Relaxed structures from a DFT study of S substituting for Co at the coincidence interface of Si-terminated CoSi2(111) with N-terminated wurtzite AlN(000-1)

They can include metastable forms and reference structures, such as a clean host or a free molecule. Learned potentials proposed many of the starting structures, and made any amorphous part.

A periodic cell (Al52Co35N52SSi72), relaxed in r2SCAN with the first 53 atoms held:
212
Lattice="11.2757 0 0 -5.6379 9.765 0 -1.1469 0.1713 22.6088" pbc="T T T"
Co 1.336 0.037 0.411
Co 5.09 0.062 0.425
Co 3.143 3.246 0.444
Co -0.554 3.274 0.433
Co -2.417 6.636 0.377
Co 5.113 6.554 0.401
Co 3.284 9.759 0.373
Co 6.971 3.286 0.582
Si -0.534 5.492 1.172
Si 3.195 5.456 1.185
Si 1.358 8.713 1.197
Si 5.07 2.213 1.343
Si 8.859 2.172 1.307
Si 6.989 5.485 1.274
Si 5.119 8.709 1.316
Si -2.42 8.757 1.317
Si 1.305 2.182 1.351
N 0.176 6.709 19.482
N 4.488 2.232 19.63
N 7.559 2.936 19.614
N -0.649 3.712 19.625
N 2.351 4.533 19.625
N 5.415 5.24 19.62
N -2.798 5.924 19.609
N 3.19 7.514 19.621
N -2.012 8.928 19.637
N 0.988 9.7 19.614
N 9.715 0.719 19.677
N 1.488 1.466 19.693
N -5.023 8.213 19.681
Al 6.229 1.706 20.177
Al 4.09 4 20.186
Al 7.144 4.7 20.184
Al -1.04 5.482 20.207
Al 1.856 6.281 20.202
Al -0.272 8.388 20.196
Al 3.259 0.918 20.273
Al -1.973 2.517 20.271
Al 1.117 3.248 20.291
Al 4.889 6.96 20.266
Al -3.301 7.631 20.295
Al 2.716 9.279 20.291
Al 0.179 0.21 20.4
Si 0.177 4.501 22.486
Si -5.459 7.832 22.547
Si 2.111 7.807 22.468
Si -1.71 7.852 22.473
Si -1.66 1.294 22.553
Si 2.057 1.276 22.568
Si 5.848 1.311 22.583
Si 3.943 4.515 22.59
Si -3.594 4.557 22.588
Co 0.189 6.721 22.59
Si -2.414 6.548 2.739
Si 1.349 6.53 2.7
Si 3.246 9.758 2.748
Si -0.535 3.225 2.778
Si 3.189 3.22 2.801
Si 6.978 3.242 2.844
Si 5.101 6.532 2.75
Si -4.306 9.77 2.791
Si -0.552 9.778 2.768
Co -0.502 5.436 3.417
Co 3.189 5.431 3.436
Co 6.984 5.462 3.515
Co 1.35 8.681 3.452
Co 5.075 2.135 3.612
Co 8.872 2.126 3.557
Co -2.43 8.699 3.576
Co 5.102 8.68 3.598
Co 1.316 2.131 3.651
Si -2.39 4.345 4.18
Si 5.079 4.359 4.195
Si -0.528 7.593 4.232
Si 6.987 1.047 4.343
Si 1.339 4.322 4.317
Si 3.208 7.579 4.3
Si -4.302 7.614 4.365
Si -0.553 1.044 4.46
Si 3.188 1.061 4.454
Si -0.48 5.387 5.709
Si 3.187 5.38 5.736
Si 8.864 2.064 5.81
Si 6.987 5.445 5.761
Si 1.355 8.637 5.758
Si 5.085 2.053 5.861
Si -2.431 8.671 5.855
Si 5.081 8.666 5.911
Si 1.315 2.043 5.965
Co -2.353 4.289 6.436
Co 5.101 4.313 6.458
Co -0.495 7.53 6.493
Co 3.17 7.501 6.596
Co 7.032 1.006 6.749
Co 1.343 4.312 6.677
Co -4.29 7.617 6.767
Co -0.651 1.008 6.918
Co 3.177 0.988 6.871
Si 7.004 3.237 7.013
Si -2.369 6.446 7.098
Si -0.537 3.227 7.191
Si 3.243 3.204 7.201
Si 5.061 6.441 7.188
Si -0.529 9.668 7.262
Si 1.273 6.47 7.403
Si 3.134 9.512 7.521
Si -4.375 9.783 7.751
Si -2.64 4.354 8.604
Si 5.243 3.852 8.665
Si -0.714 7.489 8.733
Si 1.768 4.431 8.894
Si 3.154 7.175 8.87
Si 6.898 0.571 9.001
Si -4.613 7.549 9.013
Si 10.259 0.586 9.224
Co 7.162 2.847 9.226
Co -2.653 6.416 9.329
Co 3.343 2.719 9.431
Co 5.058 5.994 9.395
Co -1.032 9.668 9.437
S -0.628 3.565 9.703
Co 1.184 6.511 9.89
Co 2.751 8.977 10.141
Si 6.956 5.01 10.231
Co -4.794 9.758 10.226
Si 5.45 1.892 10.317
Si 8.923 2.141 10.3
Si 1.252 2.429 10.399
Si -0.862 5.688 10.405
Si 3.84 4.545 10.481
Si 4.825 7.931 10.525
Si -2.934 8.288 10.487
Si 0.481 8.541 10.539
Si 3.026 0.858 10.621
N 6.046 1.84 12.119
N 9.181 2.442 12.083
N 1.066 3.138 12.116
N 7.073 4.868 12.079
N 4.017 4.178 12.228
N -1.081 5.488 12.181
N 1.909 6.263 12.21
N 4.957 7.249 12.225
N 2.744 9.316 12.248
N 0.217 0.274 12.301
N -3.151 7.87 12.261
N -0.127 8.552 12.263
N 3.211 1.027 12.408
Al 7.444 3.059 12.635
Al 9.738 0.698 12.743
Al -0.707 3.672 12.663
Al 5.354 5.444 12.716
Al -2.83 6.056 12.687
Al 6.719 0.124 12.806
Al 2.24 4.55 12.769
Al 0.251 6.764 12.781
Al 3.135 7.571 12.751
Al -4.936 8.369 12.841
Al 1.454 1.46 12.923
Al 4.419 2.381 12.855
Al -1.855 9.069 12.891
N 7.525 3.028 14.566
N -0.695 3.726 14.574
N 5.374 5.311 14.621
N -2.858 6.014 14.597
N 9.726 0.762 14.661
N 4.493 2.314 14.719
N 2.309 4.496 14.661
N 0.166 6.768 14.673
N 3.208 7.531 14.672
N -4.986 8.274 14.721
N -1.955 9.032 14.743
N 1.039 9.829 14.689
N 1.477 1.511 14.774
Al -2.01 2.501 15.212
Al 7.109 4.777 15.206
Al -1.131 5.485 15.19
Al 1.916 6.27 15.224
Al 2.783 9.288 15.245
Al 0.168 0.253 15.302
Al 3.217 1.02 15.315
Al 6.238 1.8 15.266
Al 1.024 3.257 15.286
Al 4.062 4.066 15.264
Al 4.947 7.051 15.259
Al -3.266 7.755 15.277
Al -0.227 8.529 15.27
N -1.991 2.491 17.121
N 7.119 4.74 17.113
N -1.125 5.464 17.079
N 1.926 6.256 17.108
N -0.256 8.504 17.138
N 2.776 9.272 17.145
N 0.173 0.236 17.194
N 3.21 0.986 17.195
N 6.24 1.756 17.155
N 1.046 3.247 17.169
N 4.078 4.023 17.156
N 4.948 7.015 17.156
N -3.288 7.728 17.163
Al 0.177 6.732 17.631
Al 4.499 2.255 17.739
Al 7.559 2.986 17.722
Al -0.687 3.733 17.731
Al 2.337 4.521 17.733
Al 5.394 5.266 17.727
Al -2.835 5.975 17.716
Al 3.206 7.518 17.723
Al -1.993 8.981 17.744
Al 1.036 9.746 17.725
Al 9.717 0.738 17.77
Al 1.471 1.486 17.787
Al -5.021 8.249 17.778

A periodic cell (Al52Co35N52SSi72), relaxed in r2SCAN with the first 53 atoms held:
212
Lattice="11.2757 0 0 -5.6379 9.765 0 -1.1469 0.1713 22.6088" pbc="T T T"
Co 1.336 0.037 0.411
Co 5.09 0.062 0.425
Co 3.143 3.246 0.444
Co -0.554 3.274 0.433
Co -2.417 6.636 0.377
Co 5.113 6.554 0.401
Co 3.284 9.759 0.373
Co 6.971 3.286 0.582
Si -0.534 5.492 1.172
Si 3.195 5.456 1.185
Si 1.358 8.713 1.197
Si 5.07 2.213 1.343
Si 8.859 2.172 1.307
Si 6.989 5.485 1.274
Si 5.119 8.709 1.316
Si -2.42 8.757 1.317
Si 1.305 2.182 1.351
N 0.176 6.709 19.482
N 4.488 2.232 19.63
N 7.559 2.936 19.614
N -0.649 3.712 19.625
N 2.351 4.533 19.625
N 5.415 5.24 19.62
N -2.798 5.924 19.609
N 3.19 7.514 19.621
N -2.012 8.928 19.637
N 0.988 9.7 19.614
N 9.715 0.719 19.677
N 1.488 1.466 19.693
N -5.023 8.213 19.681
Al 6.229 1.706 20.177
Al 4.09 4 20.186
Al 7.144 4.7 20.184
Al -1.04 5.482 20.207
Al 1.856 6.281 20.202
Al -0.272 8.388 20.196
Al 3.259 0.918 20.273
Al -1.973 2.517 20.271
Al 1.117 3.248 20.291
Al 4.889 6.96 20.266
Al -3.301 7.631 20.295
Al 2.716 9.279 20.291
Al 0.179 0.21 20.4
Si 0.177 4.501 22.486
Si -5.459 7.832 22.547
Si 2.111 7.807 22.468
Si -1.71 7.852 22.473
Si -1.66 1.294 22.553
Si 2.057 1.276 22.568
Si 5.848 1.311 22.583
Si 3.943 4.515 22.59
Si -3.594 4.557 22.588
Co 0.189 6.721 22.59
Si -2.413 6.572 2.737
Si 1.352 6.557 2.7
Si 3.246 9.777 2.749
Si 1.339 0.027 2.789
Si 5.091 0.023 2.776
Si -0.524 3.256 2.772
Si 3.201 3.256 2.795
Si 6.974 3.262 2.841
Si 5.099 6.56 2.751
Co -0.498 5.47 3.422
Co 3.191 5.475 3.441
Co 6.979 5.488 3.501
Co 1.358 8.697 3.484
Co 1.333 2.17 3.635
Co 5.08 2.154 3.596
Co 8.881 2.151 3.558
Co -2.432 8.716 3.591
Co 5.104 8.716 3.608
Si -2.393 4.377 4.136
Si 5.078 4.38 4.212
Si 1.347 4.365 4.299
Si -0.531 7.629 4.278
Si 3.221 7.617 4.347
Si -0.533 1.093 4.428
Si 6.991 1.081 4.35
Si -4.303 7.636 4.373
Si 3.201 1.086 4.456
Si -0.475 5.466 5.712
Si 3.19 5.452 5.737
Si 6.964 5.472 5.736
Si 5.09 2.111 5.848
Si 8.899 2.126 5.813
Si 1.368 8.676 5.803
Si 1.343 2.129 5.92
Si -2.457 8.705 5.884
Si 5.115 8.741 5.906
Co -2.395 4.378 6.361
Co 5.078 4.354 6.472
Co 1.378 4.391 6.64
Co -0.51 7.6 6.57
Co 7.055 1.076 6.744
Co 3.219 7.574 6.717
Co -4.326 7.593 6.803
Co 3.197 1.042 6.879
Co -0.554 1.101 6.913
Si 7.031 3.32 7.028
Si -0.553 3.362 7.114
Si -2.375 6.473 7.111
Si 5.068 6.469 7.115
Si 3.208 3.261 7.244
Si -0.505 9.74 7.27
Si 1.275 6.517 7.453
Si 3.217 9.688 7.508
Si -4.3 9.801 7.691
Si 5.194 3.662 8.588
Si -2.415 4.2 8.634
Si 1.349 4.391 8.933
Si -0.775 7.412 8.857
Si 2.988 7.551 8.926
Si 6.908 0.606 8.958
Si -4.61 7.729 9.006
Si -0.767 0.862 9.193
Co 7.136 2.857 9.239
Co 3.561 2.294 9.309
Co -0.537 3.18 9.318
Co -2.794 6.327 9.319
Co -1.004 9.646 9.448
S 4.883 5.5 9.824
Co 1.191 6.476 9.881
Co 2.829 9.345 10.228
Si 8.938 2.199 10.342
Si 7.103 4.83 10.281
Si -0.868 5.337 10.263
Co -4.783 9.692 10.328
Si 5.524 1.831 10.375
Si 1.184 2.39 10.408
Si 4.846 8.097 10.447
Si 3.477 4.016 10.489
Si -2.882 8.188 10.494
Si 0.543 8.538 10.522
Si 2.949 0.732 10.657
N 9.167 2.428 12.138
N 7.049 4.795 12.1
N -1.082 5.412 12.102
N 4.935 7.204 12.108
N 6.048 1.781 12.155
N 1.076 3.08 12.156
N 3.937 4.026 12.225
N 1.901 6.228 12.2
N -0.112 8.51 12.246
N 0.22 0.233 12.32
N -3.134 7.787 12.262
N 2.757 9.301 12.27
N 3.202 0.95 12.419
Al -0.703 3.63 12.647
Al 5.287 5.363 12.644
Al 7.437 3.001 12.687
Al -2.818 5.98 12.674
Al 0.225 6.706 12.731
Al 3.134 7.531 12.728
Al 9.742 0.686 12.762
Al 2.209 4.518 12.802
Al -4.944 8.297 12.805
Al 1.083 9.836 12.826
Al 1.46 1.412 12.947
Al 4.404 2.291 12.889
Al -1.847 9 12.892
N 7.512 2.988 14.598
N -0.694 3.695 14.573
N 5.346 5.267 14.571
N -2.861 5.964 14.587
N 0.151 6.73 14.644
N 9.73 0.734 14.674
N 4.486 2.265 14.741
N 2.297 4.471 14.68
N 3.207 7.502 14.65
N -4.997 8.224 14.693
N -1.959 8.988 14.744
N 1.036 9.789 14.701
N 1.477 1.471 14.793
Al -2.008 2.475 15.219
Al 7.089 4.746 15.194
Al -1.133 5.449 15.189
Al 1.904 6.248 15.214
Al 4.938 7.006 15.242
Al 2.786 9.257 15.246
Al 0.167 0.208 15.301
Al 3.212 0.973 15.33
Al 6.232 1.759 15.286
Al 1.016 3.223 15.292
Al 4.051 4.028 15.262
Al -3.274 7.71 15.262
Al -0.231 8.485 15.268
N -1.992 2.474 17.126
N 7.109 4.725 17.105
N -1.128 5.446 17.079
N 1.921 6.243 17.101
N 4.944 6.991 17.142
N -0.259 8.482 17.136
N 2.775 9.251 17.144
N 0.172 0.209 17.193
N 3.208 0.962 17.204
N 6.238 1.733 17.167
N 1.044 3.226 17.174
N 4.076 4.004 17.154
N -3.294 7.706 17.153
Al 0.173 6.714 17.634
Al 4.496 2.237 17.742
Al 7.556 2.972 17.721
Al -0.688 3.718 17.734
Al 2.333 4.506 17.73
Al 5.389 5.249 17.728
Al -2.84 5.957 17.713
Al 3.204 7.5 17.722
Al -1.997 8.958 17.744
Al 1.034 9.725 17.726
Al 9.716 0.721 17.77
Al 1.468 1.466 17.788
Al -5.025 8.226 17.776

A periodic cell (Al52Co35N52SSi72), relaxed in r2SCAN with the first 53 atoms held:
212
Lattice="11.2757 0 0 -5.6379 9.765 0 -1.1469 0.1713 22.6088" pbc="T T T"
Co 1.336 0.037 0.411
Co 5.09 0.062 0.425
Co 3.143 3.246 0.444
Co -0.554 3.274 0.433
Co -2.417 6.636 0.377
Co 5.113 6.554 0.401
Co 3.284 9.759 0.373
Co 6.971 3.286 0.582
Si -0.534 5.492 1.172
Si 3.195 5.456 1.185
Si 1.358 8.713 1.197
Si 5.07 2.213 1.343
Si 8.859 2.172 1.307
Si 6.989 5.485 1.274
Si 5.119 8.709 1.316
Si -2.42 8.757 1.317
Si 1.305 2.182 1.351
N 0.176 6.709 19.482
N 4.488 2.232 19.63
N 7.559 2.936 19.614
N -0.649 3.712 19.625
N 2.351 4.533 19.625
N 5.415 5.24 19.62
N -2.798 5.924 19.609
N 3.19 7.514 19.621
N -2.012 8.928 19.637
N 0.988 9.7 19.614
N 9.715 0.719 19.677
N 1.488 1.466 19.693
N -5.023 8.213 19.681
Al 6.229 1.706 20.177
Al 4.09 4 20.186
Al 7.144 4.7 20.184
Al -1.04 5.482 20.207
Al 1.856 6.281 20.202
Al -0.272 8.388 20.196
Al 3.259 0.918 20.273
Al -1.973 2.517 20.271
Al 1.117 3.248 20.291
Al 4.889 6.96 20.266
Al -3.301 7.631 20.295
Al 2.716 9.279 20.291
Al 0.179 0.21 20.4
Si 0.177 4.501 22.486
Si -5.459 7.832 22.547
Si 2.111 7.807 22.468
Si -1.71 7.852 22.473
Si -1.66 1.294 22.553
Si 2.057 1.276 22.568
Si 5.848 1.311 22.583
Si 3.943 4.515 22.59
Si -3.594 4.557 22.588
Co 0.189 6.721 22.59
Si -2.421 6.54 2.738
Si 1.342 6.518 2.707
Si 5.093 6.524 2.739
Si -0.54 3.225 2.778
Si 3.201 3.231 2.791
Si 6.963 3.236 2.842
Si -4.303 9.765 2.791
Si -0.55 9.765 2.767
Si 3.232 9.751 2.752
Co -0.522 5.427 3.423
Co 3.195 5.437 3.458
Co 6.97 5.459 3.505
Co 1.34 8.662 3.452
Co 1.338 2.148 3.609
Co 5.071 2.126 3.602
Co 8.856 2.13 3.554
Co -2.431 8.685 3.578
Co 5.092 8.661 3.571
Si -2.413 4.34 4.183
Si 5.076 4.345 4.211
Si -0.545 1.05 4.347
Si 6.976 1.03 4.35
Si 1.334 4.33 4.295
Si -4.311 7.596 4.338
Si -0.536 7.577 4.266
Si 3.203 7.584 4.329
Si 3.193 1.051 4.431
Si -0.524 5.351 5.716
Si 6.944 5.418 5.745
Si 8.871 2.022 5.823
Si 3.202 5.396 5.762
Si 1.35 8.605 5.764
Si 5.071 2.022 5.853
Si 1.343 2.099 5.886
Si -2.432 8.641 5.851
Si 5.072 8.627 5.859
Co -2.459 4.244 6.448
Co 5.108 4.254 6.479
Co -0.494 7.479 6.55
Co 1.352 4.34 6.63
Co -0.55 0.996 6.671
Co 7.011 0.951 6.737
Co 3.171 7.543 6.666
Co -4.332 7.563 6.718
Co 3.191 0.977 6.838
Si 6.976 3.15 7.033
Si -2.424 6.42 7.076
Si -0.552 3.209 7.169
Si 3.184 3.179 7.237
Si 5.028 6.415 7.224
Si -0.541 9.638 7.252
Si 1.322 6.459 7.486
Si 3.27 9.648 7.524
Si -4.347 9.727 7.544
Si -2.25 4.419 8.628
Si 5.033 4.036 8.654
Si -0.866 7.502 8.728
Si -0.577 1.095 8.897
Si 1.51 4.301 8.906
Si 6.938 0.453 8.972
Si 3.186 7.378 8.955
Si -4.606 7.619 8.959
Co -2.675 6.424 9.335
Co 3.521 2.653 9.446
Co -0.516 3.364 9.407
Co 5.088 6.049 9.446
Co -0.919 9.624 9.474
S 7.27 3.095 9.75
Co 3.356 9.651 9.985
Co 1.597 6.23 10.2
Si 5.483 1.829 10.341
Si 6.982 5.279 10.337
Si -0.767 5.48 10.341
Co -4.936 9.706 10.343
Si 1.216 2.469 10.443
Si 3.545 4.689 10.413
Si 9.222 2.179 10.458
Si -2.952 8.278 10.496
Si 0.551 8.281 10.512
Si 2.939 0.837 10.571
Si 4.911 7.938 10.571
N 6.087 1.848 12.11
N 7.076 4.918 12.141
N 9.217 2.485 12.217
N 1.111 3.139 12.187
N 3.987 4.204 12.17
N -1.054 5.499 12.164
N -0.091 8.514 12.222
N 2.782 9.343 12.206
N 1.914 6.278 12.275
N 4.934 7.259 12.259
N -3.145 7.875 12.269
N 0.235 0.285 12.358
N 3.214 1.019 12.367
Al 7.465 3.09 12.691
Al -0.659 3.702 12.68
Al 5.317 5.439 12.711
Al -2.79 6.07 12.711
Al 6.746 0.117 12.764
Al 9.751 0.706 12.792
Al 4.408 2.407 12.789
Al 2.264 4.549 12.811
Al 0.237 6.749 12.821
Al 3.137 7.606 12.787
Al -4.931 8.368 12.867
Al -1.831 9.076 12.863
Al 1.486 1.465 12.954
N 7.527 3.043 14.596
N -0.674 3.743 14.601
N 5.368 5.315 14.624
N -2.838 6.023 14.615
N 9.738 0.766 14.697
N 4.499 2.322 14.675
N 2.321 4.508 14.693
N 0.173 6.771 14.698
N 3.207 7.549 14.691
N -4.976 8.273 14.739
N -1.937 9.039 14.723
N 1.048 9.831 14.659
N 1.494 1.511 14.799
Al -1.996 2.516 15.221
Al 7.108 4.795 15.213
Al -1.12 5.487 15.218
Al 1.925 6.277 15.246
Al 0.182 0.255 15.319
Al 3.237 1.025 15.309
Al 6.237 1.803 15.251
Al 1.037 3.261 15.301
Al 4.073 4.062 15.266
Al 4.95 7.054 15.267
Al -3.249 7.764 15.281
Al -0.217 8.539 15.269
Al 2.784 9.304 15.262
N 6.241 1.756 17.145
N -1.987 2.498 17.129
N 7.121 4.75 17.118
N -1.12 5.469 17.097
N 1.932 6.261 17.122
N -0.25 8.511 17.136
N 0.179 0.238 17.206
N 3.222 0.988 17.191
N 1.053 3.248 17.182
N 4.086 4.02 17.157
N 4.951 7.018 17.161
N -3.279 7.735 17.166
N 2.775 9.279 17.155
Al 0.181 6.738 17.636
Al 4.506 2.256 17.742
Al 7.56 2.991 17.719
Al -0.681 3.736 17.737
Al 2.343 4.522 17.736
Al 5.396 5.269 17.729
Al -2.831 5.98 17.721
Al 3.209 7.524 17.729
Al -1.986 8.986 17.747
Al 1.037 9.752 17.729
Al 9.721 0.744 17.773
Al 1.48 1.488 17.788
Al -5.016 8.251 17.78

A slab (Al52Co35N52SSi72, net moment 8 μB), relaxed in r2SCAN with the first 53 atoms held:
212
Lattice="11.2757 0 0 -5.6379 9.765 0 0 0 33.66" pbc="T T F"
N 0.176 6.709 13.651
N 9.715 0.719 13.846
N 4.488 2.232 13.799
N 7.559 2.936 13.782
N -0.649 3.712 13.794
N 2.351 4.533 13.793
N 5.415 5.24 13.789
N -2.798 5.924 13.778
N 3.19 7.514 13.79
N 6.253 8.213 13.85
N -2.012 8.928 13.806
N 0.988 9.7 13.783
N 1.488 1.466 13.862
Al 6.229 1.706 14.346
Al 3.259 0.918 14.441
Al 9.303 2.517 14.44
Al 4.09 4 14.354
Al 7.144 4.7 14.353
Al -1.04 5.482 14.376
Al 1.856 6.281 14.371
Al 4.889 6.96 14.434
Al -0.272 8.388 14.364
Al 1.117 3.248 14.46
Al -3.301 7.631 14.463
Al 2.716 9.279 14.459
Al 0.179 0.21 14.569
Si 2.111 7.807 16.637
Si -1.71 7.852 16.642
Si 2.057 1.276 16.737
Si 9.616 1.294 16.721
Si 0.177 4.501 16.654
Si 5.817 7.832 16.716
Si 5.848 1.311 16.752
Si 3.943 4.515 16.758
Si 7.682 4.557 16.756
Co 0.189 6.721 16.759
Co 0.189 0.208 17.189
Co 3.943 0.233 17.203
Co 7.775 0.165 17.151
Co -1.701 3.445 17.211
Co 1.996 3.418 17.222
Co 3.966 6.725 17.178
Co -3.564 6.808 17.154
Co 5.824 3.458 17.36
Si -1.681 5.663 17.95
Si 2.048 5.628 17.963
Si 0.211 8.884 17.974
Si 7.712 2.344 18.084
Si 0.158 2.354 18.128
Si 3.924 2.384 18.12
Si 5.842 5.656 18.052
Si -3.567 8.929 18.094
Si 3.972 8.88 18.094
N 3.216 0.968 6.537
N 9.28 2.467 6.501
N -1.122 5.465 6.548
N 4.951 6.968 6.501
N -0.26 8.471 6.539
N 0.175 0.207 6.617
N 6.244 1.714 6.627
N 1.04 3.209 6.616
N 4.081 3.968 6.551
N 7.111 4.72 6.626
N 1.91 6.225 6.622
N -3.29 7.731 6.614
N 2.782 9.23 6.613
Al 9.705 0.783 6.947
Al 4.462 2.233 6.928
Al -0.749 3.721 6.897
Al 5.327 5.244 6.912
Al 0.121 6.737 6.909
Al 3.281 7.458 6.939
Al 6.202 8.174 6.949
Al -1.95 9.019 6.909
Al 1.001 9.681 6.95
Al 1.532 1.44 6.964
Al 7.609 2.947 6.953
Al 2.391 4.451 6.957
Al -2.806 5.96 6.951
N 9.731 0.691 8.894
N 1.466 1.464 8.904
N 4.523 2.202 8.908
N 7.544 2.968 8.904
N -0.668 3.696 8.882
N 2.339 4.465 8.897
N 5.394 5.22 8.902
N -2.875 5.972 8.892
N 0.197 6.716 8.889
N 3.206 7.483 8.887
N 6.259 8.24 8.896
N -2.011 8.961 8.888
N 1.062 9.745 8.892
Al -1.113 5.453 9.343
Al -0.262 8.475 9.348
Al 0.181 0.21 9.448
Al 3.211 0.951 9.394
Al 6.247 1.719 9.431
Al 9.299 2.458 9.382
Al 1.045 3.213 9.432
Al 4.093 3.964 9.385
Al 7.111 4.718 9.427
Al 1.918 6.223 9.403
Al 4.954 6.976 9.384
Al -3.296 7.723 9.428
Al 2.784 9.229 9.428
N 3.204 0.952 11.349
N 9.299 2.456 11.333
N 4.084 3.975 11.339
N -1.12 5.448 11.282
N 1.931 6.23 11.313
N 4.948 6.987 11.337
N -0.27 8.48 11.29
N 2.778 9.241 11.349
N 0.181 0.21 11.376
N 6.243 1.711 11.357
N 1.065 3.21 11.358
N 7.126 4.71 11.352
N -3.302 7.707 11.354
Al 0.175 6.718 11.764
Al 9.723 0.715 11.907
Al 1.483 1.459 11.916
Al 4.498 2.216 11.862
Al 7.564 2.951 11.859
Al -0.674 3.714 11.855
Al 2.351 4.488 11.864
Al 5.39 5.232 11.856
Al -2.832 5.955 11.854
Al 3.212 7.489 11.862
Al 6.249 8.222 11.91
Al -1.998 8.958 11.861
Al 1.026 9.71 11.857
Si 7.716 0.202 19.549
Si -3.571 6.734 19.54
Si 0.189 6.721 19.488
Si 3.954 6.719 19.546
Si 0.187 0.207 19.582
Si 3.944 0.217 19.567
Si -1.699 3.458 19.564
Si 2.053 3.458 19.578
Si 5.825 3.465 19.633
Co -1.67 5.65 20.22
Co 2.048 5.651 20.23
Co 0.192 8.866 20.232
Co 7.713 2.364 20.349
Co 5.832 5.651 20.332
Co -3.566 8.892 20.343
Co 3.946 8.884 20.34
Co 0.18 2.376 20.365
Co 3.935 2.377 20.37
Si 2.062 1.291 21.124
Si 5.827 1.266 21.084
Si 9.584 1.285 21.123
Si 0.187 4.56 21.091
Si 3.929 4.571 21.077
Si 7.73 4.562 21.07
Si -1.682 7.801 21.09
Si 2.064 7.8 21.094
Si 5.829 7.808 21.112
Si -1.684 5.641 22.548
Si 2.065 5.641 22.555
Si 5.83 5.64 22.639
Si 0.193 8.883 22.556
Si 0.19 2.39 22.666
Si 3.947 2.38 22.664
Si 7.712 2.376 22.65
Si -3.558 8.888 22.653
Si 3.944 8.884 22.651
Co 2.071 1.297 23.424
Co 5.829 1.273 23.387
Co 9.585 1.292 23.423
Co 0.19 4.577 23.38
Co 3.934 4.565 23.381
Co 7.726 4.56 23.374
Co -1.668 7.794 23.378
Co 2.053 7.795 23.383
Co 5.832 7.804 23.413
Si 5.831 3.466 24.14
Si 0.191 0.208 24.174
Si 3.948 0.203 24.167
Si 7.711 0.203 24.171
Si -1.683 3.466 24.164
Si 2.064 3.47 24.166
Si -3.562 6.725 24.162
Si 0.192 6.723 24.188
Si 3.95 6.728 24.164
Si 0.193 4.572 25.634
Si -1.668 7.796 25.633
Si 2.056 7.797 25.636
Si 2.099 1.311 25.731
Si 5.831 1.32 25.688
Si 9.563 1.309 25.73
Si 3.973 4.541 25.684
Si 7.689 4.538 25.679
Si 5.832 7.776 25.724
Co 5.832 3.466 26.42
Co 0.194 0.21 26.454
Co 3.997 0.153 26.475
Co 7.665 0.153 26.479
Co -1.658 3.534 26.471
Co 2.044 3.534 26.474
Co -3.491 6.71 26.471
Co 3.881 6.713 26.473
Si 0.192 2.362 27.102
Si 3.929 2.369 27.103
Si 7.735 2.369 27.104
Si -1.577 5.698 27.135
Si 1.961 5.701 27.132
Si 5.833 5.663 27.102
Si 0.192 8.753 27.132
Si -3.581 8.897 27.102
Si 3.969 8.901 27.106
S 0.19 6.718 28.302
